Relaxed structures: Pm-3m TmTl(100) on R-3m SnSb2Te4(0001)

6 cells of TmTl(100) on 5 of SnSb2Te4(0001), with [001] along [10-10]; the film is strained by +1.2% and −2.6% in the plane and +1.5% along its normal. The learned potential PET-MAD placed the film on the substrate, for up to three pairs of terminations. DFT then relaxed up to 6 Å on each side of the interface, with the rest of the substrate held and the rest of the film rigid, and the same atoms of each slab alone.

The interface (20 Sb, 10 Sn, 40 Te, 24 Tl and 24 Tm atoms), relaxed in r2SCAN+rVV10:
118
Lattice="0 7.5049 0 -10.8323 -3.7524 0 0 0 56" pbc="T T F"
Te -8.664 -2.498 7.135
Te -10.831 1.255 7.135
Te -6.498 1.255 7.135
Te -2.165 1.255 7.135
Te -4.331 5.007 7.135
Sb -10.828 -3.746 8.8
Sb -8.662 0.007 8.8
Sb -4.329 0.007 8.8
Sb -6.495 3.759 8.8
Sb -2.162 3.759 8.8
Te -6.501 -1.249 10.784
Te -8.668 2.504 10.784
Te -4.335 2.504 10.784
Te -0.002 2.504 10.784
Te -2.168 6.256 10.784
Sn -8.666 -2.502 12.657
Sn -6.499 1.251 12.657
Sn -2.167 1.251 12.657
Sn -4.333 5.003 12.657
Sn 0 5.003 12.657
Te -8.666 0 14.538
Te -4.333 0 14.538
Te 0 0 14.538
Te -6.499 3.752 14.538
Te -2.167 3.752 14.538
Sb -6.499 -1.251 16.513
Sb -8.666 2.502 16.513
Sb -4.333 2.502 16.513
Sb 0 2.502 16.513
Sb -2.167 6.254 16.513
Te -8.666 -2.502 18.171
Te -6.499 1.251 18.171
Te -2.167 1.251 18.171
Te -4.333 5.003 18.171
Te 0 5.003 18.171
Te -8.666 0 21.247
Te -4.333 0 21.247
Te 0 0 21.247
Te -6.499 3.752 21.247
Te -2.167 3.752 21.247
Sb -6.499 -1.251 22.904
Sb -8.666 2.502 22.904
Sb -4.333 2.502 22.904
Sb 0 2.502 22.904
Sb -2.167 6.254 22.904
Te -8.666 -2.502 24.88
Te -6.499 1.251 24.88
Te -2.167 1.251 24.88
Te -4.333 5.003 24.88
Te 0 5.003 24.88
Sn -8.666 0 26.76
Sn -4.333 0 26.76
Sn 0 0 26.76
Sn -6.499 3.752 26.76
Sn -2.167 3.752 26.76
Te -8.665 2.577 28.429
Te -4.307 2.527 28.621
Te -2.089 6.211 28.621
Te -0.033 2.42 28.654
Te -6.521 -1.153 28.777
Sb -2.845 0.763 30.366
Sb -6.732 1.189 30.604
Sb -9.117 -2.177 30.729
Sb -9.406 0.573 31.315
Sb -4.948 -0.995 31.352
Te -0.129 0.501 33.017
Te -1.915 4.157 33.081
Te -7.254 3.311 33.654
Tm -10.063 1.517 34.074
Te -4.032 -0.132 34.187
Te -7.845 -0.397 34.266
Tm -1.986 1.885 34.971
Tm -9.325 -2.621 35.455
Tm -5.824 5.245 35.472
Tm -6.061 1.56 35.676
Tm -2.288 5.377 35.702
Tl -0.182 3.431 37.057
Tl -3.93 3.288 37.181
Tl -0.468 7.236 37.247
Tl -7.653 -0.408 37.596
Tl -3.978 -0.259 37.632
Tl -7.621 3.486 37.61
Tm -9.499 1.572 39.15
Tm -2.15 1.648 39.206
Tm -9.516 -2.159 39.32
Tm -5.8 1.582 39.332
Tm -5.681 5.247 39.284
Tm -2.135 5.242 39.298
Tl -7.602 -0.317 41.213
Tl -3.991 -0.317 41.213
Tl -7.602 3.435 41.213
Tl -3.991 3.435 41.213
Tl -0.381 3.435 41.213
Tl -0.381 7.188 41.213
Tm -9.408 -2.193 43.094
Tm -9.408 1.559 43.094
Tm -5.797 1.559 43.094
Tm -2.186 1.559 43.094
Tm -5.797 5.311 43.094
Tm -2.186 5.311 43.094
Tl -7.596 -0.313 45.073
Tl -3.985 -0.313 45.073
Tl -7.596 3.439 45.073
Tl -3.985 3.439 45.073
Tl -0.375 3.439 45.073
Tl -0.375 7.192 45.073
Tm -9.407 -2.193 46.964
Tm -9.407 1.559 46.964
Tm -5.796 1.559 46.964
Tm -2.186 1.559 46.964
Tm -5.796 5.311 46.964
Tm -2.186 5.311 46.964
Tl -7.601 -0.32 48.749
Tl -3.991 -0.32 48.749
Tl -7.601 3.432 48.749
Tl -3.991 3.432 48.749
Tl -0.38 3.432 48.749
Tl -0.38 7.185 48.749

The strained slab of Pm-3m TmTl(100) alone (24 Tl and 24 Tm atoms), relaxed in r2SCAN+rVV10:
48
Lattice="0 7.5049 0 -10.8323 -3.7524 0 0 0 26.88" pbc="T T F"
Tm -9.428 -2.163 7.08
Tm -9.428 1.589 7.08
Tm -5.817 1.589 7.08
Tm -2.207 1.589 7.08
Tm -5.817 5.341 7.08
Tm -2.207 5.341 7.08
Tl -7.623 -0.287 8.787
Tl -4.012 -0.287 8.787
Tl -7.623 3.466 8.787
Tl -4.012 3.465 8.787
Tl -0.401 3.466 8.787
Tl -0.401 7.218 8.787
Tm -9.428 -2.163 10.728
Tm -9.428 1.589 10.728
Tm -5.817 1.589 10.728
Tm -2.206 1.589 10.728
Tm -5.817 5.342 10.728
Tm -2.206 5.342 10.728
Tl -7.623 -0.287 12.594
Tl -4.012 -0.287 12.594
Tl -7.623 3.466 12.594
Tl -4.012 3.466 12.594
Tl -0.401 3.466 12.594
Tl -0.401 7.218 12.594
Tm -9.428 -2.163 14.475
Tm -9.428 1.589 14.475
Tm -5.817 1.589 14.475
Tm -2.206 1.589 14.475
Tm -5.817 5.342 14.475
Tm -2.206 5.342 14.475
Tl -7.617 -0.283 16.453
Tl -4.006 -0.283 16.453
Tl -7.617 3.47 16.453
Tl -4.006 3.47 16.453
Tl -0.395 3.47 16.453
Tl -0.395 7.222 16.453
Tm -9.428 -2.163 18.345
Tm -9.428 1.589 18.345
Tm -5.817 1.589 18.345
Tm -2.206 1.589 18.345
Tm -5.817 5.342 18.345
Tm -2.206 5.342 18.345
Tl -7.622 -0.29 20.13
Tl -4.011 -0.29 20.13
Tl -7.622 3.462 20.13
Tl -4.011 3.462 20.13
Tl -0.401 3.462 20.13
Tl -0.401 7.215 20.13
